Relaxed structures from a DFT study of Zr on S's site in free-standing monolayer 1T-ZrS2

They can include metastable forms and reference structures, such as a clean host or a free molecule. Learned potentials proposed many of the starting structures, and made any amorphous part.

A slab (S71Zr37, charge +1, net moment 1 μB), relaxed in r2SCAN+rVV10:
108
Lattice="22.0701 0 0 -11.035 19.1132 0 0 0 19" pbc="T T F"
S 20.109 1.055 7.81
S -0.057 4.361 7.808
S 3.999 4.466 7.867
S 11.006 16.604 7.869
S 18.266 4.321 8.007
S 5.566 1.038 8.077
S 16.466 1.093 8.095
S -1.91 7.494 8.096
S 1.906 7.496 8.082
S 7.336 16.9 8.083
S -7.31 16.958 8.077
S 9.216 1.078 8.209
S 12.85 1.08 8.215
S 7.461 4.295 8.176
S 14.695 4.267 8.228
S 16.528 7.439 8.228
S 5.604 7.509 8.2
S -3.706 10.631 8.216
S 3.731 10.633 8.218
S -0.007 10.65 8.17
S 9.174 13.692 8.201
S 12.885 13.691 8.177
S -5.521 13.778 8.21
S -1.848 13.807 8.221
S 1.84 13.804 8.213
S 5.532 13.751 8.219
S -3.665 16.982 8.183
S -0.007 16.996 8.22
S 3.648 16.98 8.17
S 1.691 1.147 8.34
S 11.057 4.269 8.262
S 9.239 7.449 8.285
S 12.878 7.431 8.288
S 7.387 10.601 8.28
S 11.042 10.574 8.285
S 14.706 10.589 8.262
Zr 2.009 3.554 8.934
Zr 10.803 18.781 8.94
Zr 20.116 3.254 9.146
Zr -0.01 6.455 9.395
Zr 7.279 19.079 9.393
Zr 5.523 3.179 9.484
Zr -9.186 15.927 9.484
Zr -7.311 19.087 9.535
Zr 7.352 0.009 9.586
Zr 16.512 3.174 9.616
Zr -3.688 6.412 9.618
Zr 3.779 6.475 9.576
Zr -1.847 9.589 9.602
Zr 1.844 9.591 9.565
Zr -0.008 12.76 9.648
Zr 9.155 15.788 9.578
Zr -5.527 15.929 9.587
Zr 1.82 15.926 9.648
Zr 5.49 15.907 9.565
Zr 3.647 19.104 9.601
Zr 11.022 0.002 9.671
Zr 9.175 3.184 9.678
Zr 12.849 3.191 9.687
Zr 7.39 6.36 9.682
Zr 11.047 6.367 9.736
Zr 14.716 6.37 9.703
Zr 5.556 9.578 9.722
Zr 12.884 9.55 9.736
Zr 16.536 9.577 9.687
Zr 3.669 12.747 9.661
Zr 7.357 12.698 9.723
Zr 11.062 12.719 9.682
Zr -7.365 12.762 9.678
Zr -3.687 12.753 9.672
Zr -1.853 15.936 9.656
Zr 9.22 9.543 9.762
S 18.567 2.121 10.806
S 3.554 2.294 10.786
S -1.749 5.16 10.807
S 1.794 5.198 10.777
S -9.404 18.074 10.79
S 9.269 18.146 10.779
Zr 1.259 1.397 10.953
S 7.3 2.128 11.035
S 5.489 5.298 11.02
S 0.012 8.429 10.969
S -7.388 14.913 11.035
S 11.031 14.897 11.02
S -5.577 18.086 11.044
S 5.581 18.074 10.968
S 11.042 2.114 11.12
S 14.768 2.099 11.075
S 9.186 5.291 11.148
S 16.618 5.271 11.07
S -3.63 8.461 11.076
S 3.643 8.481 11.069
S -5.505 11.68 11.12
S -1.831 11.662 11.084
S 1.828 11.657 11.072
S 5.496 11.693 11.149
S 12.885 11.698 11.148
S -3.705 14.889 11.081
S -0.003 14.868 11.096
S 3.693 14.887 11.072
S 7.351 14.903 11.07
S -1.873 18.064 11.08
S 1.859 18.054 11.084
S 12.902 5.288 11.156
S 7.352 8.48 11.161
S 11.057 8.482 11.192
S 14.746 8.482 11.156
S 9.206 11.691 11.161

A slab (S71Zr37, charge +1, net moment 1 μB), relaxed in r2SCAN+rVV10:
108
Lattice="22.0701 0 0 -11.035 19.1132 0 0 0 19" pbc="T T F"
S 1.96 0.991 7.616
S 20.139 1.105 7.88
S -0.083 4.303 7.878
S 3.882 4.354 7.987
S 11.043 16.766 7.987
S 5.631 1.103 8.075
S 18.249 4.329 8.118
S -7.335 16.873 8.075
S 16.494 1.107 8.207
S -1.907 7.46 8.205
S 1.878 7.454 8.169
S 7.356 16.947 8.168
S -3.649 16.973 8.234
S 9.23 1.099 8.294
S 12.865 1.097 8.316
S 7.426 4.291 8.294
S 5.57 7.45 8.316
S -3.713 10.61 8.314
S 0.006 10.618 8.268
S 3.717 10.612 8.312
S 12.871 13.726 8.292
S -5.532 13.757 8.292
S -1.837 13.784 8.288
S 1.859 13.793 8.302
S 5.541 13.775 8.311
S 9.206 13.75 8.313
S 0.019 16.999 8.289
S 3.681 16.985 8.27
S 11.04 4.279 8.396
S 14.682 4.282 8.352
S 9.217 7.441 8.421
S 12.859 7.442 8.436
S 16.507 7.442 8.351
S 7.389 10.599 8.39
S 11.038 10.597 8.419
S 14.688 10.6 8.393
Zr 1.876 3.16 8.946
Zr -10.995 19.1 8.95
Zr -7.291 19.077 9.229
Zr 20.116 3.252 9.25
Zr 0.012 6.361 9.499
Zr 7.369 19.107 9.502
Zr 5.514 3.212 9.562
Zr 3.671 6.332 9.632
Zr 12.848 15.918 9.56
Zr 9.225 15.959 9.63
Zr 11.047 -0.001 9.744
Zr 16.518 3.176 9.722
Zr -3.687 6.406 9.721
Zr 1.848 9.541 9.691
Zr -1.829 9.552 9.691
Zr -3.671 12.732 9.741
Zr 0.011 12.736 9.727
Zr -5.499 15.909 9.658
Zr -1.827 15.921 9.696
Zr 1.849 15.921 9.728
Zr 5.534 15.927 9.692
Zr -3.652 19.108 9.659
Zr 3.687 19.107 9.693
Zr 9.178 3.181 9.807
Zr 12.855 3.19 9.806
Zr 7.357 6.374 9.805
Zr 14.711 6.373 9.844
Zr 5.517 9.543 9.793
Zr 16.539 9.571 9.803
Zr 3.692 12.734 9.757
Zr 11.031 12.742 9.802
Zr -7.361 12.761 9.806
Zr 7.369 12.752 9.79
Zr 11.034 6.371 9.883
Zr 9.193 9.559 9.874
Zr 12.874 9.56 9.882
S 3.462 2.083 10.806
S 1.755 5.022 10.804
S -9.269 18.264 10.806
S 9.4 18.266 10.806
S 18.573 2.135 10.928
S -1.758 5.147 10.927
S -5.656 18.132 10.945
S 7.268 2.099 11.107
S 5.43 5.216 11.119
S 0.009 8.381 11.061
S 3.637 8.406 11.137
S -3.696 14.896 11.139
S 7.414 14.946 11.136
S -7.381 14.957 11.106
S 11.071 14.99 11.117
S -1.874 18.051 11.141
S 5.619 18.099 11.064
S 11.032 2.096 11.226
S 14.767 2.098 11.183
S 16.614 5.274 11.189
S -3.629 8.462 11.18
S 1.837 11.641 11.16
S -5.495 11.697 11.223
S -1.826 11.655 11.159
S 5.513 11.683 11.216
S 0.002 14.864 11.157
S 3.711 14.887 11.161
S 1.867 18.052 11.162
S 9.157 5.283 11.271
S 12.89 5.284 11.288
S 7.325 8.472 11.27
S 11.032 8.498 11.32
S 14.744 8.496 11.286
S 9.2 11.722 11.268
S 12.877 11.729 11.269
Zr 1.126 1.48 11.384

A slab (S71Zr37, charge +1, net moment 3 μB), relaxed in r2SCAN+rVV10:
108
Lattice="22.0701 0 0 -11.035 19.1132 0 0 0 19" pbc="T T F"
S 0.001 4.399 7.596
S 1.83 0.969 7.838
S 20.239 0.967 7.838
S 3.814 4.357 7.889
S 18.255 4.356 7.887
S -1.886 7.515 7.991
S 1.887 7.515 7.993
S 11.034 16.844 8.05
S 5.534 1.078 8.07
S 16.536 1.078 8.071
S 0.001 10.654 8.127
S -7.376 16.926 8.119
S 7.375 16.925 8.121
S 9.203 1.092 8.173
S 12.868 1.091 8.173
S 7.377 4.278 8.169
S 11.035 4.276 8.226
S 14.693 4.277 8.168
S 5.564 7.477 8.161
S 16.505 7.477 8.158
S -3.716 10.637 8.176
S 3.717 10.637 8.179
S -5.541 13.785 8.205
S -1.851 13.813 8.179
S 1.851 13.813 8.18
S 5.54 13.785 8.207
S 9.21 13.771 8.246
S 12.858 13.771 8.245
S -3.681 16.99 8.154
S 0 17.005 8.176
S 3.682 16.99 8.155
S 9.206 7.453 8.263
S 12.862 7.453 8.262
S 7.379 10.616 8.26
S 11.034 10.613 8.298
S 14.689 10.616 8.258
Zr -1.832 3.213 8.917
Zr 1.832 3.213 8.92
Zr 11.035 18.962 9.23
Zr 0 6.396 9.269
Zr 3.681 0.004 9.429
Zr 18.389 0.004 9.431
Zr -3.668 6.375 9.447
Zr 5.488 3.205 9.519
Zr 16.582 3.205 9.518
Zr 3.668 6.375 9.451
Zr -1.837 9.567 9.54
Zr 1.836 9.567 9.541
Zr 7.354 0.017 9.566
Zr 11.035 0.018 9.616
Zr 14.717 0.016 9.567
Zr 9.186 3.202 9.643
Zr 12.883 3.202 9.642
Zr -3.676 12.748 9.631
Zr 3.675 12.748 9.633
Zr 0 12.752 9.602
Zr -9.166 15.889 9.64
Zr -5.51 15.933 9.587
Zr -1.837 15.939 9.609
Zr 1.837 15.939 9.61
Zr 5.51 15.934 9.59
Zr 9.165 15.889 9.641
Zr 7.342 6.371 9.654
Zr 11.035 6.371 9.703
Zr 14.728 6.371 9.652
Zr -5.503 9.548 9.667
Zr 5.503 9.549 9.671
Zr 9.193 9.546 9.734
Zr 12.876 9.546 9.732
Zr 7.349 12.719 9.687
Zr 11.035 12.727 9.731
Zr 14.721 12.719 9.685
S 3.412 2.196 10.739
S 18.659 2.198 10.739
S -1.77 5.156 10.765
S 1.767 5.155 10.768
S -0.001 8.368 10.898
S -9.281 18.181 10.872
S 9.281 18.181 10.873
S 7.27 2.137 11.007
S 14.8 2.138 11.007
S 5.42 5.282 10.987
S 16.65 5.283 10.985
S -3.621 8.431 10.994
S 3.62 8.431 10.997
S -1.826 11.652 11.031
S 1.824 11.652 11.033
S -0.001 14.877 11.047
S -5.592 18.112 10.963
S -1.867 18.077 11.033
S 1.866 18.077 11.034
S 5.592 18.113 10.966
S 11.035 2.126 11.069
S 9.166 5.294 11.108
S 12.904 5.295 11.107
S 7.317 8.472 11.127
S 14.754 8.472 11.124
S -5.494 11.683 11.103
S 5.493 11.684 11.106
S -7.352 14.912 11.082
S -3.688 14.891 11.05
S 3.687 14.891 11.052
S 7.352 14.912 11.084
S 11.035 14.92 11.095
S 11.035 8.482 11.167
S 9.18 11.691 11.16
S 12.891 11.691 11.158
Zr -0.003 3.515 11.404

A slab (S71Zr37, charge +1, net moment 1 μB), relaxed in r2SCAN+rVV10:
108
Lattice="22.0701 0 0 -11.035 19.1132 0 0 0 19" pbc="T T F"
S 0.001 4.386 7.612
S 1.846 0.967 7.873
S 20.225 0.966 7.873
S 3.867 4.368 7.978
S 18.203 4.368 7.978
S -1.93 7.508 8.058
S 1.931 7.508 8.059
S 11.035 16.828 8.104
S 5.553 1.087 8.153
S 16.518 1.086 8.155
S 0.001 10.652 8.209
S -7.368 16.921 8.188
S 7.369 16.921 8.191
S -3.677 16.998 8.245
S 3.679 16.998 8.248
S 9.209 1.101 8.291
S 12.863 1.101 8.292
S 7.397 4.285 8.298
S 14.675 4.284 8.298
S 5.588 7.469 8.276
S 16.483 7.468 8.274
S -3.727 10.629 8.267
S 3.728 10.63 8.27
S -5.544 13.781 8.29
S -1.856 13.818 8.259
S 1.858 13.818 8.261
S 5.546 13.782 8.293
S 9.211 13.763 8.334
S 12.859 13.762 8.332
S 0.001 17.016 8.276
S 11.036 4.286 8.372
S 9.214 7.447 8.401
S 12.857 7.447 8.401
S 7.388 10.608 8.374
S 11.035 10.602 8.416
S 14.683 10.608 8.372
Zr -1.833 3.232 8.947
Zr 1.834 3.232 8.95
Zr 0.001 6.452 9.215
Zr 11.036 18.977 9.239
Zr 3.678 0.016 9.488
Zr 18.394 0.017 9.49
Zr 18.372 6.355 9.549
Zr 5.479 3.199 9.619
Zr 16.592 3.2 9.62
Zr 3.699 6.355 9.55
Zr -1.847 9.586 9.636
Zr 1.848 9.586 9.637
Zr 7.349 0.016 9.67
Zr 11.036 0.017 9.735
Zr 14.723 0.016 9.672
Zr -3.683 12.756 9.714
Zr 0.001 12.759 9.665
Zr 3.684 12.756 9.718
Zr -9.167 15.902 9.705
Zr -5.515 15.941 9.669
Zr -1.838 15.942 9.699
Zr 1.839 15.942 9.701
Zr 5.516 15.941 9.673
Zr 9.168 15.902 9.707
Zr 9.183 3.193 9.773
Zr 12.888 3.193 9.774
Zr 7.36 6.371 9.785
Zr 14.711 6.371 9.784
Zr -5.503 9.543 9.782
Zr 5.504 9.543 9.785
Zr 7.35 12.723 9.784
Zr 11.036 12.741 9.824
Zr 14.721 12.723 9.781
Zr 11.036 6.368 9.856
Zr 9.195 9.557 9.863
Zr 12.876 9.557 9.862
S 3.396 2.194 10.798
S 18.678 2.195 10.798
S -1.696 5.151 10.799
S 1.697 5.151 10.801
S 0 8.342 10.927
S -9.293 18.199 10.914
S 9.296 18.2 10.916
S -5.607 18.114 11.044
S 5.608 18.115 11.047
S 7.262 2.132 11.12
S 14.809 2.133 11.121
S 5.395 5.282 11.105
S 16.676 5.283 11.104
S -3.612 8.437 11.086
S 3.613 8.437 11.088
S -1.821 11.655 11.113
S 1.821 11.655 11.115
S -3.691 14.89 11.134
S 0 14.869 11.129
S 3.691 14.89 11.137
S -1.873 18.068 11.137
S 1.873 18.068 11.138
S 11.035 2.118 11.197
S 14.758 8.477 11.249
S -5.49 11.694 11.199
S 5.491 11.694 11.202
S -7.357 14.925 11.161
S 7.359 14.925 11.164
S 11.036 14.936 11.172
S 9.16 5.294 11.251
S 12.912 5.295 11.251
S 7.314 8.476 11.25
S 11.036 8.494 11.3
S 9.181 11.707 11.267
S 12.891 11.707 11.265
Zr 0 3.443 11.388

A slab (S71Zr37, charge +1, net moment 5 μB), relaxed in r2SCAN+rVV10:
108
Lattice="22.0701 0 0 -11.035 19.1132 0 0 0 19" pbc="T T F"
S 20.15 1.055 7.851
S -0.033 4.32 7.854
S 3.957 4.431 7.869
S 11.018 16.659 7.867
S 18.283 4.311 7.987
S 5.511 1.064 8.14
S 16.487 1.087 8.067
S -1.892 7.478 8.069
S 1.897 7.486 8.066
S -0.004 10.639 8.126
S 1.84 13.804 8.147
S 7.339 16.914 8.063
S -7.362 16.994 8.14
S 3.658 16.983 8.124
S 9.203 1.085 8.18
S 12.855 1.084 8.173
S 7.443 4.293 8.168
S 11.052 4.264 8.224
S 14.702 4.264 8.193
S 9.237 7.441 8.24
S 12.885 7.427 8.243
S 16.534 7.435 8.193
S 5.607 7.49 8.155
S -3.705 10.624 8.175
S 3.719 10.628 8.158
S 7.392 10.598 8.207
S 11.049 10.579 8.239
S 14.708 10.596 8.223
S 9.193 13.699 8.151
S 12.88 13.708 8.167
S -5.533 13.787 8.18
S -1.854 13.81 8.166
S 5.529 13.765 8.155
S -3.69 16.996 8.165
S -0.012 17 8.166
S 1.712 1.137 8.416
Zr 2.018 3.58 8.997
Zr 10.783 18.765 8.994
Zr 20.081 3.272 9.19
Zr -0.019 6.465 9.408
Zr 7.266 19.082 9.405
Zr 5.624 3.24 9.518
Zr 3.775 6.518 9.545
Zr 1.844 9.599 9.54
Zr 9.119 15.772 9.54
Zr 12.881 15.809 9.518
Zr 5.484 15.904 9.538
Zr 7.399 0.003 9.589
Zr 16.502 3.173 9.599
Zr -3.694 6.422 9.6
Zr -1.84 9.589 9.568
Zr 5.543 9.601 9.645
Zr -3.671 12.739 9.623
Zr 7.332 12.701 9.643
Zr 0.002 12.756 9.593
Zr 3.666 12.75 9.602
Zr -5.499 15.89 9.589
Zr -1.834 15.925 9.602
Zr 1.829 15.921 9.592
Zr -7.253 19.053 9.586
Zr 0.007 19.109 9.622
Zr 3.649 19.099 9.566
Zr 9.23 3.194 9.671
Zr 12.869 3.189 9.651
Zr 7.408 6.405 9.67
Zr 11.059 6.372 9.701
Zr 14.719 6.367 9.676
Zr 9.216 9.547 9.7
Zr 12.886 9.536 9.702
Zr 16.547 9.561 9.651
Zr 11.032 12.682 9.668
Zr 14.723 12.709 9.67
S 18.543 2.122 10.823
S -1.762 5.179 10.824
S 1.814 5.219 10.808
S 9.261 18.12 10.804
S 3.607 2.289 10.909
S -9.375 18.032 10.908
Zr 1.324 1.359 11.041
S 7.321 2.134 11.04
S 5.493 5.314 11.006
S 0.007 8.447 10.96
S 3.65 8.502 11.045
S -1.829 11.672 11.046
S 1.825 11.674 11.032
S -7.384 14.892 11.04
S -0.007 14.871 11.045
S 3.679 14.883 11.03
S 7.338 14.889 11.042
S 11.018 14.886 11.003
S 1.852 18.048 11.045
S 5.563 18.07 10.959
S 11.05 2.105 11.093
S 14.755 2.098 11.055
S 9.198 5.302 11.126
S 12.9 5.288 11.122
S 16.61 5.276 11.054
S -3.635 8.473 11.056
S 7.347 8.503 11.118
S 11.047 8.488 11.149
S 14.745 8.484 11.122
S -5.494 11.677 11.093
S 5.49 11.698 11.095
S 9.185 11.687 11.117
S 12.881 11.684 11.125
S -3.691 14.879 11.054
S -5.54 18.065 11.066
S -1.856 18.057 11.053

A slab (S71Zr37, charge +2, net moment 2 μB), relaxed in HSE06:
108
Lattice="22.0655 0 0 -11.0328 19.1093 0 0 0 19" pbc="T T F"
S 1.957 0.996 7.609
S 20.125 1.115 7.842
S -0.096 4.305 7.843
S 11.036 16.771 7.944
S 5.617 1.114 8.048
S 3.867 4.346 7.952
S -7.347 16.876 8.04
S 18.242 4.329 8.105
S 1.877 7.45 8.146
S 7.358 16.947 8.15
S 16.488 1.117 8.186
S -1.918 7.457 8.18
S 0.001 10.614 8.238
S -3.653 16.975 8.192
S 3.681 16.988 8.243
S 9.23 1.111 8.272
S 12.865 1.108 8.299
S 7.437 4.304 8.279
S 5.575 7.444 8.307
S 16.493 7.438 8.347
S -3.721 10.599 8.291
S 3.719 10.609 8.288
S -5.539 13.746 8.263
S 9.21 13.745 8.305
S 12.862 13.697 8.266
S -1.84 13.781 8.251
S 1.86 13.791 8.269
S 5.545 13.772 8.29
S 0.018 17 8.255
S 11.036 4.287 8.397
S 14.675 4.289 8.35
S 9.215 7.44 8.431
S 12.852 7.441 8.449
S 7.39 10.596 8.382
S 11.034 10.591 8.426
S 14.676 10.59 8.389
Zr 1.858 3.188 8.892
Zr -11.024 19.091 8.883
Zr 20.099 3.259 9.234
Zr -7.285 19.069 9.193
Zr 18.381 0.004 9.463
Zr 5.565 3.232 9.502
Zr -0.006 6.375 9.456
Zr 12.855 15.855 9.486
Zr 3.67 6.351 9.599
Zr -5.489 15.897 9.607
Zr -1.823 15.915 9.647
Zr 9.209 15.941 9.598
Zr -3.641 19.099 9.614
Zr 16.508 3.181 9.707
Zr -3.694 6.408 9.703
Zr 1.842 9.55 9.651
Zr -1.832 9.556 9.659
Zr -3.666 12.727 9.697
Zr 0.011 12.736 9.684
Zr 3.685 12.736 9.721
Zr 1.848 15.918 9.687
Zr 5.524 15.925 9.656
Zr 0.016 19.106 9.704
Zr 3.68 19.103 9.667
Zr 9.205 3.18 9.798
Zr 12.861 3.192 9.795
Zr 7.36 6.39 9.813
Zr 14.703 6.374 9.848
Zr 5.513 9.551 9.769
Zr 16.539 9.56 9.787
Zr -7.344 12.731 9.787
Zr 7.357 12.745 9.769
Zr 11.017 12.724 9.805
Zr 11.033 6.372 9.894
Zr 9.192 9.555 9.871
Zr 12.87 9.553 9.889
S 3.437 2.085 10.745
S 1.748 5.005 10.748
S -9.28 18.262 10.735
S 9.419 18.281 10.749
S 18.57 2.131 10.895
S -1.755 5.149 10.891
S -5.656 18.125 10.888
S 0.007 8.378 11.015
S -7.394 14.964 11.046
S 5.621 18.099 11.022
S 7.247 2.104 11.057
S 5.416 5.206 11.074
S 3.626 8.402 11.098
S 1.832 11.642 11.115
S -1.827 11.658 11.113
S -3.7 14.897 11.084
S -0.005 14.865 11.105
S 3.706 14.887 11.117
S 7.412 14.954 11.099
S 11.076 15 11.066
S -1.88 18.047 11.089
S 1.863 18.047 11.119
S 11.027 2.086 11.199
S 14.764 2.094 11.158
S 16.618 5.27 11.17
S -3.625 8.464 11.151
S -5.488 11.701 11.191
S 5.504 11.686 11.185
S 9.15 5.276 11.26
S 12.888 5.277 11.28
S 7.311 8.478 11.256
S 11.024 8.5 11.318
S 14.746 8.497 11.276
S 9.188 11.726 11.253
S 12.879 11.734 11.252
Zr 1.114 1.464 11.391

A slab (S71Zr37, charge +2, net moment 2 μB), relaxed in HSE06:
108
Lattice="22.0655 0 0 -11.0328 19.1093 0 0 0 19" pbc="T T F"
S 20.106 1.055 7.78
S -0.049 4.352 7.782
S 4.009 4.462 7.865
S 11.004 16.582 7.85
S 18.247 4.325 7.985
S 5.552 1.063 8.097
S 16.455 1.098 8.076
S -1.918 7.491 8.073
S 1.911 7.494 8.064
S -0.009 10.645 8.149
S 7.335 16.891 8.062
S -7.337 16.969 8.083
S 9.211 1.097 8.219
S 12.843 1.093 8.214
S 7.456 4.302 8.215
S 14.681 4.272 8.237
S 16.51 7.436 8.234
S 5.62 7.503 8.215
S -3.718 10.623 8.205
S 3.736 10.627 8.209
S 5.535 13.744 8.209
S 9.177 13.673 8.208
S 12.869 13.672 8.192
S -5.537 13.77 8.204
S -1.856 13.803 8.195
S 1.84 13.801 8.192
S -3.678 16.988 8.172
S -0.01 17.001 8.2
S 3.647 16.979 8.152
S 11.046 4.276 8.296
S 9.237 7.445 8.329
S 12.866 7.428 8.325
S 7.395 10.59 8.3
S 11.036 10.562 8.321
S 14.689 10.582 8.283
S 1.683 1.155 8.351
Zr 2.013 3.564 8.903
Zr 10.793 18.77 8.896
Zr 20.093 3.259 9.109
Zr -0.019 6.457 9.352
Zr 7.272 19.079 9.351
Zr 5.57 3.218 9.503
Zr 1.837 9.595 9.54
Zr 9.138 15.78 9.547
Zr 5.483 15.905 9.541
Zr 12.86 15.864 9.465
Zr -7.273 19.064 9.487
Zr 7.379 0.003 9.582
Zr 16.506 3.173 9.6
Zr -3.692 6.411 9.6
Zr 3.771 6.495 9.552
Zr -1.846 9.585 9.576
Zr -3.68 12.738 9.642
Zr 3.664 12.748 9.637
Zr -0.008 12.756 9.614
Zr -5.513 15.895 9.575
Zr -1.846 15.927 9.616
Zr 1.821 15.921 9.618
Zr 3.648 19.098 9.581
Zr 11.031 -0.001 9.652
Zr 9.206 3.189 9.713
Zr 12.859 3.188 9.698
Zr 7.4 6.382 9.725
Zr 14.714 6.366 9.722
Zr 5.546 9.587 9.717
Zr 16.536 9.564 9.687
Zr 7.343 12.698 9.715
Zr 11.044 12.692 9.708
Zr 14.708 12.731 9.695
Zr 11.053 6.367 9.78
Zr 9.216 9.541 9.797
Zr 12.884 9.538 9.77
S 1.793 5.19 10.733
S 9.275 18.147 10.73
S 18.569 2.118 10.765
S 3.538 2.29 10.788
S -1.745 5.153 10.764
S -9.406 18.064 10.771
Zr 1.247 1.378 10.925
S 0.009 8.42 10.929
S 5.586 18.074 10.931
S 7.292 2.122 11.029
S 5.465 5.292 11.015
S 3.632 8.479 11.047
S -1.832 11.661 11.047
S 1.821 11.656 11.038
S -7.392 14.912 11.008
S -3.705 14.887 11.047
S 3.688 14.887 11.039
S 7.348 14.907 11.045
S 11.029 14.911 11
S -5.585 18.084 11.009
S 11.044 2.099 11.122
S 14.772 2.092 11.058
S 16.627 5.262 11.056
S -3.622 8.457 11.053
S -5.494 11.678 11.108
S 5.485 11.696 11.133
S -0.01 14.866 11.053
S 1.858 18.046 11.054
S -1.873 18.052 11.054
S 9.183 5.288 11.175
S 12.909 5.278 11.17
S 7.335 8.486 11.178
S 11.053 8.483 11.22
S 14.754 8.478 11.164
S 9.193 11.699 11.172
S 12.883 11.697 11.161

A slab (S71Zr37, charge +2, net moment 4 μB), relaxed in HSE06:
108
Lattice="22.0655 0 0 -11.0328 19.1093 0 0 0 19" pbc="T T F"
S 20.162 1.034 7.814
S -0.007 4.316 7.818
S 3.979 4.46 7.864
S 10.997 16.615 7.855
S 18.247 4.327 7.952
S 5.521 1.062 8.128
S 16.469 1.092 8.054
S -1.905 7.486 8.053
S 1.913 7.491 8.053
S -0.009 10.645 8.125
S 7.342 16.894 8.054
S -7.351 16.983 8.121
S 3.649 16.98 8.126
S 9.198 1.094 8.197
S 12.844 1.091 8.183
S 7.446 4.306 8.193
S 14.684 4.273 8.205
S 16.512 7.439 8.204
S 5.615 7.501 8.192
S -3.716 10.625 8.18
S 3.732 10.629 8.181
S 5.534 13.749 8.182
S 9.181 13.68 8.19
S 12.865 13.687 8.184
S -5.541 13.781 8.192
S -1.858 13.807 8.174
S 1.838 13.802 8.164
S -3.689 16.994 8.17
S -0.014 17.001 8.175
S 11.045 4.276 8.26
S 9.235 7.449 8.296
S 12.869 7.432 8.29
S 7.395 10.593 8.266
S 11.037 10.569 8.293
S 14.69 10.588 8.256
S 1.701 1.141 8.388
Zr 2.049 3.564 8.974
Zr 10.81 18.735 8.963
Zr 20.067 3.276 9.092
Zr -0.015 6.457 9.346
Zr 7.275 19.081 9.346
Zr 5.584 3.23 9.514
Zr 1.836 9.596 9.518
Zr 12.869 15.841 9.502
Zr 5.481 15.907 9.519
Zr 7.381 0.008 9.586
Zr 11.028 0.004 9.624
Zr 16.492 3.175 9.577
Zr -3.698 6.425 9.576
Zr 3.779 6.506 9.553
Zr -1.845 9.588 9.551
Zr -3.683 12.741 9.621
Zr -0.009 12.758 9.59
Zr 3.66 12.75 9.609
Zr 9.129 15.767 9.551
Zr -5.51 15.897 9.582
Zr -1.846 15.929 9.598
Zr 1.819 15.924 9.591
Zr -7.271 19.058 9.554
Zr 3.646 19.099 9.553
Zr 9.198 3.192 9.686
Zr 12.849 3.19 9.66
Zr 7.406 6.388 9.699
Zr 11.053 6.367 9.742
Zr 14.713 6.368 9.692
Zr 12.885 9.538 9.74
Zr 5.546 9.591 9.683
Zr 16.534 9.571 9.658
Zr 7.338 12.695 9.683
Zr 11.043 12.686 9.695
Zr 14.706 12.732 9.678
Zr 9.218 9.541 9.765
S 18.563 2.125 10.747
S -1.753 5.156 10.746
S 1.806 5.22 10.759
S 9.261 18.123 10.755
S 3.606 2.286 10.869
S 0.01 8.425 10.913
S -9.372 18.021 10.863
S 5.582 18.074 10.914
Zr 1.325 1.351 11.019
S 7.311 2.123 11.031
S 14.768 2.092 11.031
S 5.478 5.306 11.01
S 16.624 5.265 11.028
S -3.622 8.46 11.03
S 3.637 8.495 11.033
S -1.829 11.661 11.024
S 1.821 11.66 11.013
S -7.378 14.899 11.023
S -3.694 14.879 11.038
S -0.006 14.866 11.03
S 3.685 14.887 11.013
S 7.336 14.898 11.032
S 11.019 14.897 11.004
S 1.859 18.048 11.025
S -5.559 18.07 11.042
S -1.861 18.052 11.04
S 11.048 2.102 11.092
S 9.189 5.293 11.147
S 12.906 5.278 11.136
S 7.337 8.493 11.148
S 14.753 8.478 11.134
S -5.491 11.676 11.087
S 5.484 11.697 11.103
S 9.187 11.694 11.147
S 12.883 11.69 11.143
S 11.053 8.482 11.186
